Relaxed structures from a DFT study of Sc on Al's site in GaAlAs2 (P-4m2)

They can include metastable forms and reference structures, such as a clean host or a free molecule. Learned potentials proposed many of the starting structures, and made any amorphous part.

A periodic cell (Al11As24Ga12Sc, charge -1, net moment 1 μB), relaxed in DD-RSH-CAM:
48
Lattice="-4.0142 -8.0284 -5.6691 4.0142 -8.0284 5.6691 -8.0284 4.0142 5.6691" pbc="T T T"
Al -6.05 -6.038 -2.863
Sc -2.059 -6.005 -2.811
As -2.029 -12.04 -1.46
As -5.992 -4.035 -1.467
As -6.003 -8.019 -1.415
As -1.996 -8.124 -1.33
As -1.984 -3.893 -1.325
Ga 0.023 -8.061 0.041
Ga -8.024 -8.015 0
Ga -7.981 -4.015 -0.016
Ga -4.019 -3.979 0.036
Ga 0.032 -3.961 0.049
Ga -4.009 -8.055 0.059
As -0.135 -14.065 1.325
As 0.007 -10.073 1.442
As -8.028 -6.015 1.431
As -4.018 -6.007 1.437
As 0.016 -6.011 1.414
As -7.968 -2.009 1.37
As -4.039 -10.067 1.465
As -4.011 -1.982 1.464
As 0.016 -1.957 1.461
Al -6.043 -10.051 2.848
Al -2 -10.046 2.827
Al -10.02 -6.005 2.849
Al -6.019 -6.024 2.833
Al -1.988 -6.006 2.81
Al -6.026 -1.998 2.828
Al -1.992 -1.991 2.848
As -6.015 -12.056 4.243
As -6.02 -8.031 4.231
As -1.982 -8.015 4.191
As 1.985 -8.029 4.199
As -6.028 -4.012 4.231
As -2.01 -4.011 4.232
As -6.029 0.006 4.238
Ga -8.05 -8.026 5.633
Ga -3.974 -8.039 5.641
Ga 0.002 -8.033 5.664
Ga -4.02 -4.025 5.667
Ga -0.002 -4.018 5.674
As -4.029 -6.036 7.084
As -0.041 -6.029 7.092
As -4.015 -2.007 7.08
Al -6.02 -6.028 8.503
Al -2.033 -6.019 8.498
Al -6.016 -2.003 8.491
Ga -4.036 -4.029 11.295

A periodic cell (Al11As24Ga12Sc, charge -2, net moment 2 μB), relaxed in DD-RSH-CAM:
48
Lattice="-4.0142 -8.0284 -5.6691 4.0142 -8.0284 5.6691 -8.0284 4.0142 5.6691" pbc="T T T"
Al -6.048 -6.04 -2.853
Sc -2.067 -6.004 -2.869
Al -1.998 -9.991 -2.812
As -2.028 -12.029 -1.472
As -5.981 -4.034 -1.46
As -5.999 -8.025 -1.411
As -1.991 -8.085 -1.33
As -1.978 -3.934 -1.323
Ga -4.008 -12.053 0.011
Ga -8.021 -8.012 0.008
Ga -7.973 -4.025 -0.011
Ga 0.022 -8.059 0.058
Ga -3.997 -8.049 0.069
Ga -3.999 -3.983 0.054
Ga 0.03 -3.962 0.068
As -0.161 -14.065 1.298
As -7.954 -2.008 1.349
As 0 -10.084 1.439
As -8.03 -6.017 1.437
As -4.015 -6.009 1.438
As 0.014 -6.012 1.411
As -4.046 -10.073 1.455
As -4.022 -1.972 1.461
As 0.012 -1.945 1.457
Al -6.048 -10.054 2.845
Al -2.008 -10.052 2.826
Al 2.001 -10.076 2.841
Al -6.015 -6.024 2.839
Al -1.985 -6.002 2.813
Al -6.032 -1.992 2.84
Al -1.998 -1.988 2.845
As -6.011 -12.055 4.241
As -6.02 -8.036 4.229
As -1.98 -8.017 4.186
As 1.981 -8.041 4.182
As -6.028 -4.012 4.235
As -2.005 -4.007 4.231
As -6.031 0.012 4.246
Ga -8.051 -8.022 5.635
Ga -3.97 -8.03 5.644
Ga 0.006 -8.027 5.668
Ga -4.013 -4.026 5.674
As -4.034 -6.036 7.086
As -0.038 -6.031 7.093
As -4.023 -2.005 7.076
Al -2.031 -6.02 8.497
Al -6.022 -2.001 8.492
Ga -4.039 -4.032 11.291

A periodic cell (Al11As24Ga12Sc, charge -4), relaxed in DD-RSH-CAM:
48
Lattice="-4.0142 -8.0284 -5.6691 4.0142 -8.0284 5.6691 -8.0284 4.0142 5.6691" pbc="T T T"
Al -6.056 -6.044 -2.854
Sc -2.126 -5.999 -2.896
Al -2.008 -9.945 -2.809
As -2.026 -12.013 -1.5
As -5.967 -4.036 -1.464
As -5.986 -8.024 -1.409
As -1.967 -8.046 -1.321
As -1.956 -3.965 -1.315
Ga -3.986 -12.058 0.02
Ga -8.006 -8.007 0.025
Ga -7.949 -4.019 0.011
Ga 0.041 -8.072 0.097
Ga -3.967 -8.043 0.091
Ga -3.969 -3.982 0.077
Ga 0.05 -3.949 0.103
As -0.21 -14.071 1.261
As -4.057 -10.078 1.446
As -0.015 -10.115 1.441
As -8.044 -6.013 1.444
As -4.023 -6.006 1.443
As 0.011 -6.011 1.403
As -7.99 -2.009 1.365
As -4.051 -1.962 1.465
As -0.002 -1.915 1.459
Al -6.05 -10.053 2.837
Al -2.017 -10.057 2.822
Al 1.991 -10.122 2.837
Al -6.018 -6.025 2.838
Al -1.98 -6 2.806
Al -6.057 -1.992 2.846
Al -2.012 -1.979 2.838
As -5.998 -12.054 4.232
As 1.981 -8.063 4.151
As -6.009 -8.039 4.222
As -1.971 -8.019 4.173
As -6.025 -4.016 4.234
As -1.993 -4.002 4.217
As -6.025 0.017 4.246
Ga -8.042 -8.028 5.63
Ga -3.947 -8.038 5.665
Ga 0.026 -8.026 5.676
Ga -3.994 -4.03 5.682
As -4.052 -6.037 7.085
As -0.052 -6.035 7.094
As -4.03 -2.006 7.068
Al -2.041 -6.02 8.49
Al -6.024 -2.003 8.482
Ga -4.031 -4.033 11.278

A periodic cell (Al11As24Ga12Sc, charge -3, net moment 1 μB), relaxed in DD-RSH-CAM:
48
Lattice="-4.0142 -8.0284 -5.6691 4.0142 -8.0284 5.6691 -8.0284 4.0142 5.6691" pbc="T T T"
Al -6.047 -6.049 -2.863
Sc -2.096 -6.027 -2.878
As -2.037 -12.022 -1.505
As -5.991 -4.038 -1.473
As -5.965 -8.025 -1.414
As -1.966 -8.079 -1.313
As -1.968 -3.95 -1.347
Ga -7.984 -8.007 0.011
Ga -7.976 -4.019 0
Ga -3.999 -3.983 0.033
Ga 0.045 -8.065 0.087
Ga -3.958 -8.046 0.098
As -0.179 -14.045 1.276
As -0.004 -10.101 1.438
As -8.031 -6.008 1.437
As -4.015 -5.987 1.435
As 0.015 -6.003 1.405
As -7.973 -2.013 1.362
As -4.049 -10.088 1.455
As -4.029 -1.984 1.455
As 0.011 -1.942 1.454
Al -6.045 -10.058 2.838
Al 2.002 -10.075 2.831
Al -2.006 -10.048 2.82
Al -6.01 -6.016 2.83
Al -1.979 -6.006 2.806
Al -10.023 -5.941 2.848
Al -6.035 -2.001 2.833
Al -1.998 -1.978 2.833
As -6.009 -12.054 4.238
As -6.002 -8.034 4.217
As -1.953 -8.018 4.18
As 1.999 -8.048 4.175
As -6.03 -4.013 4.233
As -2.012 -4.003 4.217
As -6.009 0.011 4.235
Ga -8.049 -8.015 5.605
Ga -3.937 -8.034 5.653
Ga 0.044 -8.026 5.684
Ga -4.017 -4.026 5.676
Ga 0.002 -4.022 5.667
Ga -7.986 0.055 5.727
As -4.037 -6.028 7.085
As -0.042 -6.016 7.089
As -4.021 -2.008 7.068
Al -2.029 -6.012 8.491
Al -6.017 -2.015 8.478
Ga -4.023 -4.026 11.303
